Relaxed structures: P63/mmc Zr3Al3C5(0001) on Fm-3m LaSb(100)

15 cells of Zr3Al3C5(0001) on 7 of LaSb(100), with [1-210] along [01-3]; the film is strained by +3.5% and −0.4% in the plane and −0.7% along its normal. The learned potential PET-MAD placed the film on the substrate, for up to three pairs of terminations. DFT then relaxed up to 6 Å on each side of the interface, with the rest of the substrate held and the rest of the film rigid, and the same atoms of each slab alone.

The interface (45 Al, 75 C, 28 La, 28 Sb and 45 Zr atoms), relaxed in r2SCAN+rVV10:
221
Lattice="4.6235 9.2471 0 -13.8706 4.6235 0 0 0 38.4" pbc="T T F"
Sb -0.004 0.015 6.965
Sb -9.251 4.638 6.965
Sb -4.627 4.638 6.965
Sb -0.004 4.638 6.965
Sb -9.251 9.262 6.965
Sb -4.627 9.262 6.965
Sb -0.004 9.262 6.965
La -6.935 2.33 7.126
La -2.312 2.33 7.126
La -11.559 6.953 7.126
La -6.935 6.953 7.126
La -2.312 6.953 7.126
La 2.312 6.953 7.126
La -6.935 11.577 7.126
La 0.005 0.013 10.254
Sb -6.94 2.323 10.284
Sb -2.316 2.323 10.284
La -9.242 4.637 10.254
La -4.619 4.637 10.254
La 0.005 4.637 10.254
Sb -11.563 6.946 10.284
Sb -6.94 6.946 10.284
Sb -2.316 6.946 10.284
Sb 2.307 6.946 10.284
La -9.242 9.26 10.254
La -4.619 9.26 10.254
La 0.005 9.26 10.254
Sb -6.94 11.57 10.284
La -6.931 2.316 13.542
La -2.337 2.293 13.53
Sb -9.258 4.638 13.54
Sb -4.624 4.631 13.503
Sb -0.021 4.607 13.508
La -11.583 6.935 13.542
La -2.323 6.925 13.546
La 2.274 6.915 13.499
Sb -9.25 9.218 13.47
Sb -0.014 9.232 13.52
Sb 4.608 9.244 13.47
Sb -4.61 9.255 13.544
La -6.919 11.555 13.504
La -6.901 6.941 13.551
La -9.206 9.306 16.572
La -9.299 13.68 16.584
La -4.558 4.532 16.694
La -0.146 4.497 16.707
La -9.222 4.707 16.709
La -0.182 9.195 16.724
Sb -2.362 2.154 16.82
Sb 2.219 6.82 16.757
La -4.496 9.35 16.795
Sb -6.897 11.563 16.783
Sb -6.906 2.417 16.85
Sb -6.882 6.966 16.908
Sb -2.362 6.812 17.004
Sb -11.597 6.936 17.003
Al -5.654 2.939 19.438
Al -2.208 3.254 19.394
Al 2.721 6.706 19.432
Al -7.72 11.631 19.439
Al -4.348 11.906 19.45
Al 1.298 3.534 19.5
Al -10.88 5.511 19.519
Al -7.405 5.809 19.494
Al -3.999 6.161 19.511
Al -0.682 6.451 19.47
Al -6.01 8.763 19.505
Al -2.469 9.125 19.459
Al -0.359 0.599 19.589
Al -9.299 8.475 19.593
Al 0.995 9.504 19.566
C -3.993 4.142 19.944
C -0.515 4.437 19.878
C -4.308 9.917 19.968
C -9.487 12.468 20.109
C -7.357 3.825 20.198
C -9.191 6.554 20.225
C 0.976 7.531 20.202
C -11.016 9.368 20.228
C -7.685 9.664 20.208
C -0.837 10.263 20.155
C -6.08 12.78 20.168
C -2.078 1.378 20.332
C -12.586 6.276 20.336
C -5.776 6.887 20.288
C -2.392 7.215 20.337
Zr -9.053 4.632 21.75
Zr -5.678 4.96 21.731
Zr -2.258 5.302 21.743
Zr 1.158 5.589 21.734
Zr -9.361 10.482 21.741
Zr -5.993 10.806 21.73
Zr -2.552 11.142 21.744
Zr -3.789 2.171 21.759
Zr -0.427 2.462 21.778
Zr -12.43 4.345 21.756
Zr -10.908 7.407 21.795
Zr -7.497 7.717 21.786
Zr -4.119 8.027 21.755
Zr -0.738 8.344 21.753
Zr 2.669 8.654 21.771
C -0.323 0.537 23.017
C -5.572 2.997 22.979
C -2.185 3.325 22.988
C 1.206 3.631 23.005
C -10.801 5.453 23.021
C -7.408 5.76 23.006
C -4.012 6.074 22.991
C -0.635 6.379 22.986
C 2.747 6.691 22.993
C -9.268 8.552 23.019
C -5.871 8.864 23.005
C -2.489 9.177 23.002
C 0.908 9.485 23.008
C -7.717 11.62 22.992
C -4.333 11.924 22.979
Zr -2.07 1.352 24.398
Zr -7.311 3.824 24.38
Zr -3.919 4.136 24.365
Zr -0.528 4.443 24.365
Zr -12.55 6.286 24.395
Zr -9.16 6.59 24.388
Zr -5.766 6.904 24.385
Zr -2.377 7.216 24.386
Zr 1.015 7.524 24.379
Zr -11.011 9.375 24.384
Zr -7.62 9.683 24.381
Zr -4.229 9.988 24.366
Zr -0.84 10.294 24.379
Zr -9.462 12.448 24.37
Zr -6.082 12.757 24.374
C -3.808 2.181 25.764
C -0.418 2.49 25.764
C -12.439 4.339 25.764
C -9.048 4.647 25.764
C -5.658 4.955 25.764
C -2.267 5.264 25.764
C 1.124 5.572 25.764
C -10.898 7.421 25.764
C -7.507 7.73 25.764
C -4.116 8.038 25.764
C -0.726 8.346 25.764
C 2.665 8.654 25.764
C -9.357 10.504 25.764
C -5.966 10.812 25.764
C -2.575 11.12 25.764
Zr -0.327 0.535 27.004
Zr -5.567 3.001 27.004
Zr -2.176 3.309 27.004
Zr 1.214 3.617 27.004
Zr -10.807 5.466 27.004
Zr -7.416 5.775 27.004
Zr -4.026 6.083 27.004
Zr -0.635 6.391 27.004
Zr 2.755 6.699 27.004
Zr -9.266 8.549 27.004
Zr -5.875 8.857 27.004
Zr -2.485 9.165 27.004
Zr 0.906 9.473 27.004
Zr -7.725 11.631 27.004
Zr -4.334 11.939 27.004
C -2.054 1.364 28.425
C -7.294 3.83 28.425
C -3.903 4.138 28.425
C -0.512 4.446 28.425
C -12.534 6.295 28.425
C -9.143 6.604 28.425
C -5.752 6.912 28.425
C -2.362 7.22 28.425
C 1.029 7.528 28.425
C -10.992 9.378 28.425
C -7.602 9.686 28.425
C -4.211 9.994 28.425
C -0.821 10.303 28.425
C -9.451 12.46 28.425
C -6.061 12.768 28.425
Al -3.8 2.187 29.293
Al -0.409 2.495 29.293
Al -12.43 4.344 29.293
Al -9.04 4.652 29.293
Al -5.649 4.961 29.293
Al -2.259 5.269 29.293
Al 1.132 5.577 29.293
Al -10.889 7.427 29.293
Al -7.499 7.735 29.293
Al -4.108 8.043 29.293
Al -0.717 8.351 29.293
Al 2.673 8.659 29.293
Al -9.348 10.509 29.293
Al -5.957 10.817 29.293
Al -2.567 11.125 29.293
C -3.814 2.181 31.258
C -0.424 2.489 31.258
C -12.445 4.338 31.258
C -9.054 4.647 31.258
C -5.664 4.955 31.258
C -2.273 5.263 31.258
C 1.118 5.572 31.258
C -10.904 7.421 31.258
C -7.513 7.729 31.258
C -4.122 8.037 31.258
C -0.732 8.346 31.258
C 2.659 8.654 31.258
C -9.362 10.503 31.258
C -5.972 10.812 31.258
C -2.581 11.12 31.258
Al -2.038 1.365 31.44
Al -7.278 3.831 31.44
Al -3.888 4.139 31.44
Al -0.497 4.448 31.44
Al -12.518 6.297 31.44
Al -9.128 6.605 31.44
Al -5.737 6.914 31.44
Al -2.346 7.222 31.44
Al 1.044 7.53 31.44
Al -10.977 9.38 31.44
Al -7.586 9.688 31.44
Al -4.196 9.996 31.44
Al -0.805 10.304 31.44
Al -9.436 12.462 31.44
Al -6.045 12.77 31.44

The strained slab of P63/mmc Zr3Al3C5(0001) alone (45 Al, 75 C and 45 Zr atoms), relaxed in r2SCAN+rVV10:
165
Lattice="4.6235 9.2471 0 -13.8706 4.6235 0 0 0 25.6" pbc="T T F"
Al -0.357 0.503 6.864
Al -5.597 2.969 6.864
Al -2.207 3.277 6.864
Al 1.184 3.586 6.864
Al -10.837 5.435 6.864
Al -7.447 5.744 6.864
Al -4.056 6.052 6.864
Al -0.665 6.36 6.863
Al 2.725 6.668 6.864
Al -9.296 8.518 6.864
Al -5.905 8.826 6.864
Al -2.515 9.134 6.864
Al 0.876 9.442 6.864
Al -7.755 11.6 6.864
Al -4.364 11.908 6.864
C -2.118 1.322 7.339
C -7.358 3.789 7.339
C -3.968 4.097 7.339
C -0.578 4.405 7.339
C -12.598 6.254 7.339
C -9.208 6.563 7.339
C -5.817 6.87 7.339
C -2.426 7.179 7.34
C 0.964 7.488 7.339
C -11.057 9.336 7.339
C -7.666 9.645 7.339
C -4.276 9.953 7.339
C -0.885 10.261 7.339
C -9.516 12.419 7.339
C -6.125 12.727 7.339
Zr -3.819 2.16 9.082
Zr -0.429 2.468 9.082
Zr -12.45 4.318 9.082
Zr -9.059 4.626 9.082
Zr -5.669 4.934 9.082
Zr -2.278 5.243 9.082
Zr 1.113 5.551 9.082
Zr -10.909 7.4 9.082
Zr -7.518 7.708 9.082
Zr -4.127 8.016 9.082
Zr -0.737 8.325 9.082
Zr 2.654 8.633 9.082
Zr -9.367 10.482 9.082
Zr -5.977 10.791 9.082
Zr -2.586 11.099 9.082
C -0.339 0.513 10.269
C -5.579 2.979 10.269
C -2.189 3.287 10.269
C 1.202 3.596 10.269
C -10.819 5.445 10.269
C -7.429 5.753 10.269
C -4.038 6.062 10.269
C -0.647 6.37 10.269
C 2.743 6.678 10.269
C -9.278 8.527 10.269
C -5.888 8.836 10.269
C -2.497 9.144 10.269
C 0.894 9.452 10.269
C -7.737 11.61 10.269
C -4.346 11.918 10.269
Zr -2.084 1.337 11.664
Zr -7.324 3.803 11.664
Zr -3.934 4.111 11.664
Zr -0.543 4.419 11.664
Zr -12.564 6.268 11.664
Zr -9.174 6.577 11.664
Zr -5.783 6.885 11.664
Zr -2.393 7.193 11.664
Zr 0.998 7.501 11.664
Zr -11.023 9.351 11.664
Zr -7.633 9.659 11.664
Zr -4.242 9.967 11.664
Zr -0.851 10.275 11.664
Zr -9.482 12.433 11.664
Zr -6.091 12.741 11.664
C -3.827 2.161 13.044
C -0.436 2.47 13.044
C -12.457 4.319 13.044
C -9.067 4.627 13.044
C -5.676 4.936 13.044
C -2.286 5.244 13.044
C 1.105 5.552 13.044
C -10.916 7.401 13.044
C -7.526 7.71 13.044
C -4.135 8.018 13.044
C -0.745 8.326 13.044
C 2.646 8.634 13.044
C -9.375 10.484 13.044
C -5.985 10.792 13.044
C -2.594 11.1 13.044
Zr -0.346 0.515 14.284
Zr -5.586 2.981 14.284
Zr -2.195 3.289 14.284
Zr 1.196 3.597 14.284
Zr -10.826 5.447 14.284
Zr -7.435 5.755 14.284
Zr -4.045 6.063 14.284
Zr -0.654 6.371 14.284
Zr 2.737 6.679 14.284
Zr -9.284 8.529 14.284
Zr -5.894 8.837 14.284
Zr -2.503 9.145 14.284
Zr 0.887 9.454 14.284
Zr -7.743 11.611 14.284
Zr -4.353 11.919 14.284
C -2.072 1.344 15.705
C -7.312 3.81 15.705
C -3.922 4.118 15.705
C -0.531 4.426 15.705
C -12.552 6.276 15.705
C -9.162 6.584 15.705
C -5.771 6.892 15.705
C -2.381 7.2 15.705
C 1.01 7.509 15.705
C -11.011 9.358 15.705
C -7.62 9.666 15.705
C -4.23 9.974 15.705
C -0.839 10.283 15.705
C -9.47 12.44 15.705
C -6.079 12.749 15.705
Al -3.818 2.167 16.573
Al -0.428 2.475 16.573
Al -12.449 4.324 16.573
Al -9.059 4.633 16.573
Al -5.668 4.941 16.573
Al -2.277 5.249 16.573
Al 1.113 5.557 16.573
Al -10.908 7.407 16.573
Al -7.517 7.715 16.573
Al -4.127 8.023 16.573
Al -0.736 8.331 16.573
Al 2.655 8.64 16.573
Al -9.367 10.489 16.573
Al -5.976 10.797 16.573
Al -2.586 11.106 16.573
C -3.833 2.161 18.538
C -0.442 2.469 18.538
C -12.463 4.319 18.538
C -9.073 4.627 18.538
C -5.682 4.935 18.538
C -2.292 5.243 18.538
C 1.099 5.552 18.538
C -10.922 7.401 18.538
C -7.532 7.709 18.538
C -4.141 8.017 18.538
C -0.75 8.326 18.538
C 2.64 8.634 18.538
C -9.381 10.483 18.538
C -5.991 10.792 18.538
C -2.6 11.1 18.538
Al -2.057 1.345 18.72
Al -7.297 3.811 18.72
Al -3.906 4.12 18.72
Al -0.516 4.428 18.72
Al -12.537 6.277 18.72
Al -9.146 6.585 18.72
Al -5.756 6.894 18.72
Al -2.365 7.202 18.72
Al 1.026 7.51 18.72
Al -10.996 9.36 18.72
Al -7.605 9.668 18.72
Al -4.214 9.976 18.72
Al -0.824 10.284 18.72
Al -9.454 12.442 18.72
Al -6.064 12.75 18.72

The interface (45 Al, 75 C, 28 La, 28 Sb and 45 Zr atoms), relaxed in r2SCAN+rVV10:
221
Lattice="4.6235 9.2471 0 -13.8706 4.6235 0 0 0 38.4" pbc="T T F"
Sb -0.004 0.015 7.049
Sb -9.251 4.638 7.049
Sb -4.627 4.638 7.049
Sb -0.004 4.638 7.049
Sb -9.251 9.262 7.049
Sb -4.627 9.262 7.049
Sb -0.004 9.262 7.049
La -6.935 2.33 7.21
La -2.312 2.33 7.21
La -11.559 6.953 7.21
La -6.935 6.953 7.21
La -2.312 6.953 7.21
La 2.312 6.953 7.21
La -6.935 11.577 7.21
La 0.005 0.013 10.338
La -9.242 4.637 10.338
La -4.619 4.637 10.338
La 0.005 4.637 10.338
La -9.242 9.26 10.338
La -4.619 9.26 10.338
La 0.005 9.26 10.338
Sb -6.94 2.323 10.368
Sb -2.316 2.323 10.368
Sb -11.563 6.946 10.368
Sb -6.94 6.946 10.368
Sb -2.316 6.946 10.368
Sb 2.307 6.946 10.368
Sb -6.94 11.57 10.368
Sb 0.001 0.007 13.625
La -6.922 2.323 13.563
La -2.305 2.292 13.561
Sb -0.028 4.643 13.63
Sb -4.619 4.672 13.588
La -11.553 6.93 13.618
La -6.95 6.931 13.602
La -2.295 6.945 13.585
La 2.308 6.943 13.565
Sb -4.627 9.224 13.615
La -6.96 11.59 13.585
Sb -9.227 4.646 13.691
Sb -9.221 9.213 13.662
Sb -0.03 9.222 13.66
Sb -2.256 2.333 16.642
Sb 2.271 6.925 16.613
Sb -6.886 2.315 16.666
Sb -7.045 11.508 16.716
Sb -11.566 6.821 16.778
La -4.656 9.439 16.842
La -4.566 4.437 16.871
La 0.031 4.6 17.023
La 4.602 9.201 17.143
La -9.335 9.267 17.165
La -9.275 4.562 17.258
La 0.058 9.271 17.288
Sb -6.778 6.884 17.399
Sb -2.452 7.007 17.384
Al -6.091 2.773 19.339
Al -2.581 3.079 19.308
Al 2.323 6.585 19.347
Al -8.118 11.487 19.445
C -4.413 3.948 19.539
C -0.952 4.26 19.637
Al -11.319 5.343 19.618
Al -6.399 8.729 19.626
C -4.704 9.762 19.614
C -7.83 3.651 19.714
Al -1.003 6.224 19.731
C -6.266 6.744 19.686
C -2.835 7.02 19.681
Al -2.874 9.014 19.673
C -11.476 9.218 19.691
C -8.176 9.505 19.704
C -1.258 10.09 19.748
Al -4.792 11.734 19.737
C -9.894 12.315 19.682
C -6.517 12.641 19.714
C -2.59 1.177 19.826
Al 0.822 3.387 19.8
C -13.098 6.067 19.794
C -9.649 6.373 19.767
C 0.557 7.385 19.765
Al -7.879 5.586 19.904
Al -4.475 5.899 19.858
Al -0.846 0.368 20.032
Al -9.754 8.319 20.013
Al 0.492 9.298 20.166
Al -4.391 3.852 21.593
Al -7.757 3.595 21.692
Al -1.042 4.228 21.653
Al -6.261 6.785 21.718
Al -2.805 7.051 21.703
Al 0.594 7.253 21.728
Al -11.521 9.281 21.696
Al -8.072 9.567 21.692
Al -4.708 9.772 21.673
Al -1.368 10.177 21.721
Al -9.915 12.179 21.666
Al -6.567 12.607 21.694
Al -2.539 1.291 21.779
Al -12.994 6.096 21.76
Al -9.678 6.339 21.752
C -4.482 5.905 22.271
C -0.794 0.343 22.436
C 0.742 3.446 22.445
C -7.862 5.594 22.421
C -9.741 8.368 22.375
C -2.959 8.979 22.448
C 0.436 9.295 22.427
C -4.805 11.739 22.438
C -6.031 2.827 22.519
C -2.656 3.164 22.534
C -1.098 6.193 22.451
C -6.344 8.693 22.456
C -8.181 11.457 22.523
C -11.28 5.273 22.553
C 2.307 6.519 22.554
Zr -4.323 2.001 23.989
Zr -0.923 2.307 23.989
Zr -9.568 4.435 23.982
Zr -6.174 4.738 23.956
Zr -2.771 5.052 23.955
Zr 0.613 5.37 23.983
Zr -11.411 7.229 23.981
Zr -8.016 7.541 23.973
Zr -4.617 7.862 23.986
Zr -1.226 8.152 23.973
Zr 2.164 8.455 23.962
Zr -9.864 10.318 23.981
Zr -6.476 10.62 23.966
Zr -3.087 10.924 23.979
Zr -8.323 13.38 23.975
C -2.558 1.167 25.228
C -7.798 3.633 25.228
C -4.407 3.942 25.228
C -1.016 4.25 25.228
C -13.038 6.099 25.228
C -9.647 6.407 25.228
C -6.256 6.716 25.228
C -2.866 7.024 25.228
C 0.525 7.332 25.228
C -11.496 9.182 25.228
C -8.106 9.49 25.228
C -4.715 9.798 25.228
C -1.325 10.106 25.228
C -9.955 12.264 25.228
C -6.565 12.572 25.228
Zr -0.807 0.346 26.604
Zr -6.047 2.812 26.604
Zr -2.657 3.12 26.604
Zr 0.734 3.428 26.604
Zr -11.287 5.278 26.604
Zr -7.897 5.586 26.604
Zr -4.506 5.894 26.604
Zr -1.115 6.202 26.604
Zr 2.275 6.511 26.604
Zr -9.746 8.36 26.604
Zr -6.355 8.668 26.604
Zr -2.965 8.976 26.604
Zr 0.426 9.285 26.604
Zr -8.205 11.442 26.604
Zr -4.814 11.751 26.604
C -4.3 1.988 27.996
C -0.91 2.296 27.996
C -9.54 4.454 27.996
C -6.15 4.762 27.996
C -2.759 5.071 27.996
C 0.631 5.379 27.996
C -11.39 7.228 27.996
C -7.999 7.536 27.996
C -4.609 7.845 27.996
C -1.218 8.153 27.996
C 2.172 8.461 27.996
C -9.849 10.311 27.996
C -6.458 10.619 27.996
C -3.068 10.927 27.996
C -8.308 13.393 27.996
Zr -2.54 1.171 29.183
Zr -7.78 3.637 29.183
Zr -4.389 3.945 29.183
Zr -0.999 4.253 29.183
Zr -13.02 6.103 29.183
Zr -9.629 6.411 29.183
Zr -6.239 6.719 29.183
Zr -2.848 7.027 29.183
Zr 0.543 7.336 29.183
Zr -11.479 9.185 29.183
Zr -8.088 9.493 29.183
Zr -4.697 9.801 29.183
Zr -1.307 10.11 29.183
Zr -9.937 12.267 29.183
Zr -6.547 12.576 29.183
C -0.835 0.336 30.971
C -6.075 2.802 30.971
C -2.685 3.11 30.971
C 0.706 3.418 30.971
C -11.315 5.268 30.971
C -7.925 5.576 30.971
C -4.534 5.884 30.971
C -1.143 6.192 30.971
C 2.247 6.501 30.971
C -9.774 8.35 30.971
C -6.383 8.658 30.971
C -2.993 8.966 30.971
C 0.398 9.275 30.971
C -8.233 11.432 30.971
C -4.842 11.741 30.971
Al -4.311 1.985 31.382
Al -0.921 2.293 31.382
Al -9.551 4.451 31.382
Al -6.161 4.759 31.382
Al -2.77 5.067 31.382
Al 0.62 5.375 31.382
Al -11.401 7.225 31.382
Al -8.01 7.533 31.382
Al -4.62 7.841 31.382
Al -1.229 8.149 31.382
Al 2.162 8.458 31.382
Al -9.86 10.307 31.382
Al -6.469 10.615 31.382
Al -3.078 10.924 31.382
Al -8.319 13.389 31.382

The strained slab of P63/mmc Zr3Al3C5(0001) alone (45 Al, 75 C and 45 Zr atoms), relaxed in r2SCAN+rVV10:
165
Lattice="4.6235 9.2471 0 -13.8706 4.6235 0 0 0 25.6" pbc="T T F"
Al -0.773 0.354 6.86
Al -6.013 2.82 6.86
Al -2.623 3.128 6.86
Al 0.768 3.436 6.86
Al -11.253 5.286 6.86
Al -7.863 5.594 6.86
Al -4.472 5.903 6.86
Al -1.081 6.21 6.86
Al 2.309 6.519 6.86
Al -9.712 8.368 6.86
Al -6.321 8.676 6.86
Al -2.931 8.985 6.86
Al 0.46 9.293 6.86
Al -8.171 11.45 6.86
Al -4.78 11.759 6.86
C -2.557 1.169 7.037
C -7.797 3.634 7.037
C -4.407 3.943 7.038
C -1.016 4.25 7.038
C -13.037 6.1 7.037
C -9.647 6.409 7.038
C -6.256 6.716 7.038
C -2.865 7.025 7.038
C 0.525 7.333 7.037
C -11.496 9.183 7.038
C -8.105 9.491 7.037
C -4.715 9.8 7.038
C -1.324 10.107 7.038
C -9.955 12.265 7.038
C -6.564 12.573 7.038
Al -2.54 1.173 9.006
Al -7.78 3.639 9.006
Al -4.389 3.948 9.006
Al -0.999 4.256 9.006
Al -13.02 6.105 9.006
Al -9.63 6.414 9.006
Al -6.239 6.722 9.006
Al -2.848 7.03 9.006
Al 0.542 7.338 9.006
Al -11.479 9.188 9.006
Al -8.088 9.496 9.006
Al -4.698 9.804 9.006
Al -1.307 10.112 9.006
Al -9.938 12.27 9.006
Al -6.547 12.578 9.006
C -0.802 0.347 9.876
C -6.042 2.813 9.876
C -2.652 3.121 9.876
C 0.739 3.43 9.876
C -11.282 5.279 9.876
C -7.892 5.587 9.876
C -4.501 5.896 9.876
C -1.11 6.204 9.876
C 2.28 6.512 9.876
C -9.741 8.362 9.876
C -6.35 8.67 9.876
C -2.96 8.978 9.876
C 0.431 9.286 9.876
C -8.2 11.444 9.876
C -4.809 11.752 9.876
Zr -4.31 1.987 11.295
Zr -0.92 2.295 11.295
Zr -9.55 4.453 11.295
Zr -6.16 4.761 11.295
Zr -2.769 5.069 11.295
Zr 0.622 5.377 11.295
Zr -11.4 7.227 11.295
Zr -8.009 7.535 11.295
Zr -4.618 7.843 11.295
Zr -1.228 8.151 11.295
Zr 2.163 8.46 11.295
Zr -9.858 10.309 11.295
Zr -6.468 10.617 11.295
Zr -3.077 10.926 11.295
Zr -8.317 13.391 11.295
C -2.555 1.166 12.592
C -7.795 3.632 12.592
C -4.404 3.94 12.592
C -1.013 4.248 12.592
C -13.035 6.098 12.592
C -9.644 6.406 12.592
C -6.253 6.714 12.592
C -2.863 7.022 12.592
C 0.528 7.33 12.592
C -11.493 9.18 12.592
C -8.103 9.488 12.592
C -4.712 9.796 12.592
C -1.322 10.105 12.592
C -9.952 12.262 12.592
C -6.562 12.571 12.592
Zr -0.804 0.344 13.968
Zr -6.044 2.81 13.968
Zr -2.654 3.118 13.968
Zr 0.737 3.427 13.968
Zr -11.284 5.276 13.968
Zr -7.894 5.584 13.968
Zr -4.503 5.892 13.968
Zr -1.113 6.201 13.968
Zr 2.278 6.509 13.968
Zr -9.743 8.358 13.968
Zr -6.353 8.667 13.968
Zr -2.962 8.975 13.968
Zr 0.429 9.283 13.968
Zr -8.202 11.441 13.968
Zr -4.811 11.749 13.968
C -4.298 1.987 15.36
C -0.907 2.295 15.36
C -9.538 4.452 15.36
C -6.147 4.761 15.36
C -2.756 5.069 15.36
C 0.634 5.377 15.36
C -11.387 7.226 15.36
C -7.997 7.535 15.36
C -4.606 7.843 15.36
C -1.215 8.151 15.36
C 2.175 8.459 15.36
C -9.846 10.309 15.36
C -6.455 10.617 15.36
C -3.065 10.925 15.36
C -8.305 13.391 15.36
Zr -2.537 1.169 16.547
Zr -7.777 3.635 16.547
Zr -4.386 3.943 16.547
Zr -0.996 4.252 16.547
Zr -13.017 6.101 16.547
Zr -9.626 6.409 16.547
Zr -6.236 6.717 16.547
Zr -2.845 7.026 16.547
Zr 0.546 7.334 16.547
Zr -11.476 9.183 16.547
Zr -8.085 9.492 16.547
Zr -4.694 9.8 16.547
Zr -1.304 10.108 16.547
Zr -9.934 12.266 16.547
Zr -6.544 12.574 16.547
C -0.832 0.334 18.335
C -6.072 2.8 18.335
C -2.682 3.108 18.335
C 0.709 3.416 18.335
C -11.312 5.266 18.335
C -7.922 5.574 18.335
C -4.531 5.882 18.335
C -1.141 6.191 18.335
C 2.25 6.499 18.335
C -9.771 8.348 18.335
C -6.381 8.656 18.335
C -2.99 8.965 18.335
C 0.401 9.273 18.335
C -8.23 11.431 18.335
C -4.839 11.739 18.335
Al -4.308 1.983 18.746
Al -0.918 2.291 18.746
Al -9.548 4.449 18.746
Al -6.158 4.757 18.746
Al -2.767 5.065 18.746
Al 0.623 5.374 18.746
Al -11.398 7.223 18.746
Al -8.007 7.531 18.746
Al -4.617 7.84 18.746
Al -1.226 8.148 18.746
Al 2.165 8.456 18.746
Al -9.857 10.305 18.746
Al -6.466 10.614 18.746
Al -3.075 10.922 18.746
Al -8.316 13.388 18.746
